Relaxed structures: R-3m YOF(0001) on F-43m BP(100)

5 cells of YOF(0001) on 6 of BP(100), with [10-10] along [01-1]; the film is strained by +1.5% and −2.4% in the plane and +0.6% along its normal. The learned potential PET-MAD placed the film on the substrate, for up to three pairs of terminations. DFT then relaxed up to 6 Å on each side of the interface, with the rest of the substrate held and the rest of the film rigid, and the same atoms of each slab alone.

The interface (60 B, 30 F, 30 O, 60 P and 30 Y atoms), relaxed in r2SCAN+rVV10:
210
Lattice="0 6.4021 0 -9.6031 -3.201 0 0 0 56" pbc="T T F"
B -6.408 -0.004 7.529
B -3.207 3.197 7.529
B -0.006 6.398 7.529
P -6.4 -1.749 7.807
P -9.601 1.452 7.807
P -3.199 1.452 7.807
P -6.403 1.741 7.804
P -0.001 1.741 7.804
P -3.202 4.942 7.804
B -8.003 -1.602 9
B -4.799 -1.599 9.003
B -8 1.602 9.003
B -4.802 1.599 9
B -1.598 1.602 9.003
B -1.601 4.8 9
P -8.004 0 10.144
P -4.797 0 10.146
P -1.602 0 10.144
P -7.998 3.201 10.146
P -4.803 3.201 10.144
P -1.596 3.201 10.146
B -9.602 0.001 11.271
B -6.402 0 11.27
B -3.2 0.001 11.271
B 0 0 11.27
B -6.401 3.202 11.271
B -3.201 3.201 11.27
P -6.402 -1.601 12.401
P -6.402 1.6 12.401
P -3.201 1.601 12.401
P 0 1.601 12.401
P -3.201 4.802 12.401
P 0 4.802 12.401
B -8.003 -1.601 13.533
B -4.802 -1.6 13.533
B -8.003 1.6 13.533
B -4.802 1.601 13.533
B -1.601 1.601 13.533
B -1.601 4.802 13.533
P -8.003 0 14.665
P -4.802 0 14.665
P -1.601 0 14.665
P -8.003 3.201 14.665
P -4.802 3.201 14.665
P -1.601 3.201 14.665
B -6.402 0 15.796
B -3.201 0 15.796
B 0 0 15.796
B -6.402 3.201 15.796
B -3.201 3.201 15.796
B 0 3.201 15.796
P -6.402 -1.601 16.928
P -6.402 1.6 16.928
P -3.201 1.601 16.928
P 0 1.601 16.928
P -3.201 4.802 16.928
P 0 4.802 16.928
B -8.003 -1.601 18.06
B -4.802 -1.601 18.06
B -8.003 1.6 18.06
B -4.802 1.601 18.06
B -1.601 1.601 18.06
B -1.601 4.802 18.06
P -8.003 0 19.192
P -4.802 0 19.192
P -1.601 0 19.192
P -8.003 3.201 19.192
P -4.802 3.201 19.192
P -1.601 3.201 19.192
B -6.402 0 20.323
B -3.201 0 20.323
B 0 0 20.323
B -6.402 3.201 20.323
B -3.201 3.201 20.323
B 0 3.201 20.323
P -6.402 -1.601 21.455
P -6.402 1.6 21.455
P -3.201 1.601 21.455
P 0 1.601 21.455
P -3.201 4.802 21.455
P 0 4.802 21.455
B -8.003 -1.601 22.587
B -4.802 -1.601 22.587
B -8.003 1.6 22.587
B -4.802 1.601 22.587
B -1.601 1.601 22.587
B -1.601 4.802 22.587
P -7.999 0 23.72
P -4.8 -0.001 23.721
P -1.602 -0.002 23.721
P -8.006 3.201 23.72
P -4.805 3.203 23.718
P -1.6 3.203 23.718
B -9.601 -0.003 24.848
B -6.405 3.198 24.85
B -3.203 3.209 24.844
B -6.4 -0.003 24.852
B -3.2 -0.004 24.859
B -0.002 6.399 24.852
P -9.598 -1.6 25.981
P -6.405 -1.604 25.986
P -9.6 1.596 25.986
P -6.406 1.6 25.983
P -3.2 1.613 25.972
P -3.202 4.798 25.998
B -8.001 -1.634 27.114
B -8.005 1.568 27.118
B -4.796 1.623 27.103
B -1.604 1.622 27.104
B -4.823 4.77 27.121
B -1.581 4.769 27.119
P -7.89 0 28.298
P -4.963 0.012 28.316
P -1.454 0.008 28.315
P -8.125 3.208 28.299
P -4.72 3.212 28.322
P -1.691 3.215 28.321
B -3.209 0.038 28.443
B -9.586 -0.359 28.899
B -6.431 2.843 28.898
F -9.521 -1.201 30.109
F -6.504 2 30.104
F -5.144 -1.549 30.807
F -3.224 1.639 30.751
F -1.31 4.852 30.81
Y -5.077 0.573 31.595
Y -1.374 0.573 31.594
Y -3.227 3.756 31.566
Y -9.081 0.672 31.687
Y -6.976 3.875 31.682
O -7.154 -0.347 32.113
O -8.9 2.853 32.111
O -3.226 -0.476 32.232
O -5.193 2.711 32.254
O -1.259 2.709 32.254
O -5.157 0.546 33.896
O -1.294 0.545 33.896
O -9.002 0.652 33.91
O -3.226 3.747 33.875
O -7.054 3.853 33.909
Y -3.226 -0.501 34.463
Y -7.073 -0.412 34.463
Y -5.135 2.724 34.469
Y -1.318 2.723 34.47
Y -8.981 2.79 34.463
F -8.991 -1.508 35.518
F -5.137 -1.548 35.533
F -3.226 1.646 35.517
F -7.064 1.694 35.517
F -1.316 4.853 35.534
F -7.068 -0.515 36.881
F -3.226 -0.515 36.881
F -8.988 2.686 36.881
F -5.147 2.686 36.881
F -1.306 2.686 36.881
Y -8.988 -1.577 37.94
Y -5.147 -1.577 37.94
Y -7.067 1.624 37.94
Y -3.226 1.624 37.94
Y -1.306 4.825 37.94
O -8.988 0.578 38.504
O -5.147 0.578 38.504
O -1.306 0.578 38.504
O -7.068 3.779 38.504
O -3.227 3.779 38.504
O -8.988 -1.583 40.223
O -5.147 -1.583 40.223
O -7.068 1.617 40.223
O -3.227 1.618 40.223
O -1.306 4.819 40.223
Y -8.988 0.571 40.787
Y -5.147 0.571 40.787
Y -1.306 0.571 40.787
Y -7.068 3.772 40.787
Y -3.226 3.772 40.787
F -7.068 -0.491 41.846
F -3.227 -0.491 41.846
F -8.988 2.71 41.846
F -5.147 2.71 41.846
F -1.306 2.71 41.846
F -8.988 0.552 43.198
F -5.147 0.552 43.198
F -1.306 0.552 43.198
F -7.068 3.753 43.198
F -3.226 3.753 43.198
Y -7.069 -0.525 44.268
Y -3.227 -0.525 44.268
Y -8.989 2.676 44.268
Y -5.148 2.676 44.268
Y -1.307 2.676 44.268
O -8.988 -1.57 44.837
O -5.147 -1.57 44.837
O -7.067 1.631 44.837
O -3.226 1.631 44.837
O -1.305 4.832 44.837
O -7.066 -0.551 46.523
O -3.225 -0.551 46.523
O -8.987 2.65 46.523
O -5.146 2.65 46.523
O -1.305 2.65 46.523
Y -8.988 -1.591 47.1
Y -5.147 -1.591 47.1
Y -7.068 1.61 47.1
Y -3.227 1.61 47.1
Y -1.306 4.811 47.1
F -8.985 0.517 48.176
F -5.144 0.517 48.176
F -1.303 0.517 48.176
F -7.065 3.718 48.176
F -3.224 3.718 48.176

The strained slab of R-3m YOF(0001) alone (30 F, 30 O and 30 Y atoms), relaxed in r2SCAN+rVV10:
90
Lattice="0 6.4021 0 -9.6031 -3.201 0 0 0 30.72" pbc="T T F"
F -8.988 -1.493 6.561
F -5.147 -1.493 6.561
F -7.068 1.708 6.561
F -3.227 1.708 6.561
F -1.306 4.909 6.561
Y -8.989 0.613 7.637
Y -5.148 0.613 7.637
Y -1.306 0.613 7.637
Y -7.068 3.814 7.637
Y -3.227 3.814 7.637
O -7.068 -0.428 8.209
O -3.227 -0.428 8.209
O -8.989 2.773 8.209
O -5.147 2.773 8.209
O -1.306 2.773 8.209
O -8.989 0.59 9.895
O -5.147 0.59 9.895
O -1.306 0.59 9.895
O -7.068 3.791 9.895
O -3.227 3.791 9.895
Y -7.068 -0.454 10.464
Y -3.227 -0.454 10.464
Y -8.989 2.747 10.464
Y -5.148 2.747 10.464
Y -1.306 2.747 10.464
F -8.989 -1.531 11.524
F -5.148 -1.531 11.524
F -7.068 1.67 11.524
F -3.227 1.67 11.524
F -1.306 4.871 11.524
F -7.069 -0.513 12.888
F -3.228 -0.513 12.888
F -8.99 2.688 12.888
F -5.148 2.688 12.888
F -1.307 2.688 12.888
Y -8.989 -1.575 13.947
Y -5.148 -1.575 13.947
Y -7.069 1.626 13.947
Y -3.228 1.626 13.947
Y -1.307 4.827 13.947
O -8.99 0.58 14.511
O -5.148 0.58 14.511
O -1.307 0.58 14.511
O -7.069 3.781 14.511
O -3.228 3.781 14.511
O -8.99 -1.582 16.23
O -5.148 -1.582 16.23
O -7.069 1.619 16.23
O -3.228 1.619 16.23
O -1.307 4.821 16.23
Y -8.989 0.573 16.794
Y -5.148 0.573 16.794
Y -1.307 0.573 16.794
Y -7.069 3.774 16.794
Y -3.228 3.774 16.794
F -7.069 -0.489 17.853
F -3.228 -0.489 17.853
F -8.99 2.712 17.853
F -5.148 2.712 17.853
F -1.307 2.712 17.853
F -8.99 0.554 19.205
F -5.148 0.554 19.205
F -1.307 0.554 19.205
F -7.069 3.755 19.205
F -3.228 3.755 19.205
Y -7.07 -0.523 20.275
Y -3.229 -0.523 20.275
Y -8.991 2.678 20.275
Y -5.149 2.678 20.275
Y -1.308 2.678 20.275
O -8.989 -1.568 20.844
O -5.148 -1.568 20.844
O -7.068 1.633 20.844
O -3.227 1.633 20.844
O -1.307 4.834 20.844
O -7.068 -0.549 22.53
O -3.227 -0.549 22.53
O -8.988 2.652 22.53
O -5.147 2.652 22.53
O -1.306 2.652 22.53
Y -8.99 -1.589 23.107
Y -5.148 -1.589 23.107
Y -7.069 1.612 23.107
Y -3.228 1.612 23.107
Y -1.307 4.813 23.107
F -8.987 0.519 24.183
F -5.145 0.519 24.183
F -1.304 0.519 24.183
F -7.066 3.72 24.183
F -3.225 3.72 24.183

The interface (60 B, 30 F, 30 O, 60 P and 30 Y atoms), relaxed in r2SCAN+rVV10:
210
Lattice="0 6.4021 0 -9.6031 -3.201 0 0 0 57.6" pbc="T T F"
P -6.401 -1.608 7.252
P -3.2 1.593 7.252
P 0.001 4.794 7.252
B -7.53 -1.601 8.722
B -5.274 -1.599 8.725
B -8.475 1.602 8.725
B -4.329 1.6 8.722
B -2.072 1.602 8.725
B -1.128 4.801 8.722
P -8.001 0 9.699
P -4.801 0 9.701
P -1.599 0 9.699
P -8.002 3.201 9.701
P -4.8 3.201 9.699
P -1.599 3.201 9.701
B -9.602 -3.157 10.855
B -9.602 -0.045 10.856
B -6.401 0.044 10.855
B -3.2 -0.045 10.856
B -6.401 3.156 10.856
B -3.2 3.245 10.855
P -6.401 -1.601 11.968
P -6.402 1.599 12.006
P -3.2 1.6 11.968
P 0 1.599 12.006
P -3.201 4.801 12.006
P 0.001 4.801 11.968
B -8.003 -1.601 13.118
B -4.802 -1.6 13.118
B -8.003 1.6 13.118
B -4.802 1.601 13.118
B -1.601 1.601 13.118
B -1.601 4.802 13.118
P -8.003 0 14.25
P -4.802 0 14.25
P -1.601 0 14.25
P -8.003 3.201 14.25
P -4.802 3.201 14.25
P -1.601 3.201 14.25
B -6.402 0 15.382
B -3.201 0 15.382
B 0 0 15.382
B -6.402 3.201 15.382
B -3.201 3.201 15.382
B 0 3.201 15.382
P -6.402 -1.601 16.514
P -6.402 1.6 16.514
P -3.201 1.601 16.514
P 0 1.601 16.514
P -3.201 4.802 16.514
P 0 4.802 16.514
B -8.003 -1.601 17.645
B -4.802 -1.601 17.645
B -8.003 1.6 17.645
B -4.802 1.601 17.645
B -1.601 1.601 17.645
B -1.601 4.802 17.645
P -8.003 0 18.777
P -4.802 0 18.777
P -1.601 0 18.777
P -8.003 3.201 18.777
P -4.802 3.201 18.777
P -1.601 3.201 18.777
B -6.402 0 19.909
B -3.201 0 19.909
B 0 0 19.909
B -6.402 3.201 19.909
B -3.201 3.201 19.909
B 0 3.201 19.909
P -6.402 -1.601 21.041
P -6.402 1.6 21.041
P -3.201 1.601 21.041
P 0 1.601 21.041
P -3.201 4.802 21.041
P 0 4.802 21.041
B -8.003 -1.601 22.172
B -4.802 -1.601 22.172
B -8.003 1.6 22.172
B -4.802 1.601 22.172
B -1.601 1.601 22.172
B -1.601 4.802 22.172
P -8.003 0 23.304
P -4.802 0 23.304
P -1.601 0 23.304
P -8.003 3.201 23.304
P -4.802 3.201 23.304
P -1.601 3.201 23.304
B -9.602 -3.191 24.439
B -9.602 -0.008 24.439
B -6.403 0.004 24.441
B -3.201 -0.012 24.431
B -6.404 3.199 24.441
B -3.201 3.216 24.432
P -3.205 1.602 25.515
P -6.412 -1.599 25.579
P -9.582 1.602 25.552
P -6.401 1.602 25.578
P -0.015 1.602 25.598
P -3.2 4.804 25.607
B -8 -1.599 26.723
B -4.841 -1.597 26.749
B -8.008 1.602 26.715
B -4.758 1.603 26.653
B -1.676 1.603 26.699
B -1.535 4.806 26.702
P -8.012 0.004 27.88
P -1.616 0 27.861
P -4.805 0.067 27.86
P -4.804 3.14 27.859
P -8.013 3.202 27.88
P -1.619 3.21 27.858
B -3.216 -0.428 28.874
B -6.402 0.437 28.88
B -0.024 0.421 28.875
B -6.401 2.772 28.872
B -0.027 2.786 28.868
B -3.219 3.642 28.873
P -9.094 -1.593 30.197
P -6.923 1.608 30.218
P -3.776 4.812 30.203
F -7.038 -0.264 32.705
F -3.188 -0.228 32.674
F -9.004 2.936 32.705
F -5.13 2.927 32.679
F -1.301 2.953 32.668
Y -8.973 -1.349 33.749
Y -5.144 -1.349 33.739
Y -7.058 1.848 33.749
Y -3.212 1.862 33.755
Y -1.287 5.06 33.754
O -8.977 0.806 34.324
O -5.129 0.808 34.322
O -1.294 0.822 34.329
O -7.056 4.005 34.318
O -3.217 4.024 34.314
O -8.972 -1.372 36.01
O -5.139 -1.371 36.003
O -7.056 1.828 36.007
O -3.216 1.839 36.009
O -1.293 5.034 36.008
Y -8.976 0.785 36.578
Y -5.135 0.786 36.574
Y -1.293 0.79 36.578
Y -7.054 3.985 36.576
Y -3.217 3.993 36.574
F -7.054 -0.29 37.635
F -3.216 -0.287 37.632
F -8.976 2.911 37.635
F -5.136 2.913 37.634
F -1.293 2.914 37.634
F -8.977 0.73 38.992
F -5.135 0.73 38.992
F -1.294 0.73 38.992
F -7.056 3.931 38.992
F -3.215 3.931 38.992
Y -7.056 -0.333 40.05
Y -3.214 -0.333 40.05
Y -8.976 2.868 40.05
Y -5.135 2.868 40.05
Y -1.294 2.868 40.05
O -8.977 -1.379 40.615
O -5.135 -1.379 40.615
O -7.056 1.822 40.615
O -3.215 1.822 40.615
O -1.294 5.023 40.615
O -7.056 -0.339 42.333
O -3.215 -0.339 42.333
O -8.977 2.862 42.333
O -5.135 2.862 42.333
O -1.294 2.862 42.333
Y -8.976 -1.385 42.898
Y -5.135 -1.385 42.898
Y -7.056 1.816 42.898
Y -3.215 1.816 42.898
Y -1.294 5.017 42.898
F -8.977 0.754 43.956
F -5.135 0.754 43.956
F -1.294 0.754 43.956
F -7.056 3.955 43.956
F -3.215 3.955 43.956
F -8.977 -1.404 45.308
F -5.135 -1.404 45.308
F -7.056 1.797 45.308
F -3.215 1.797 45.308
F -1.294 4.998 45.308
Y -8.977 0.719 46.378
Y -5.136 0.719 46.378
Y -1.295 0.719 46.378
Y -7.057 3.92 46.378
Y -3.216 3.92 46.378
O -7.055 -0.325 46.947
O -3.214 -0.325 46.947
O -8.976 2.876 46.947
O -5.135 2.876 46.947
O -1.294 2.876 46.947
O -8.975 0.694 48.633
O -5.134 0.694 48.633
O -1.293 0.694 48.633
O -7.055 3.895 48.633
O -3.213 3.895 48.633
Y -7.056 -0.347 49.211
Y -3.215 -0.347 49.211
Y -8.977 2.854 49.211
Y -5.135 2.854 49.211
Y -1.294 2.854 49.211
F -8.974 -1.439 50.286
F -5.132 -1.439 50.286
F -7.053 1.762 50.286
F -3.212 1.762 50.286
F -1.291 4.963 50.286
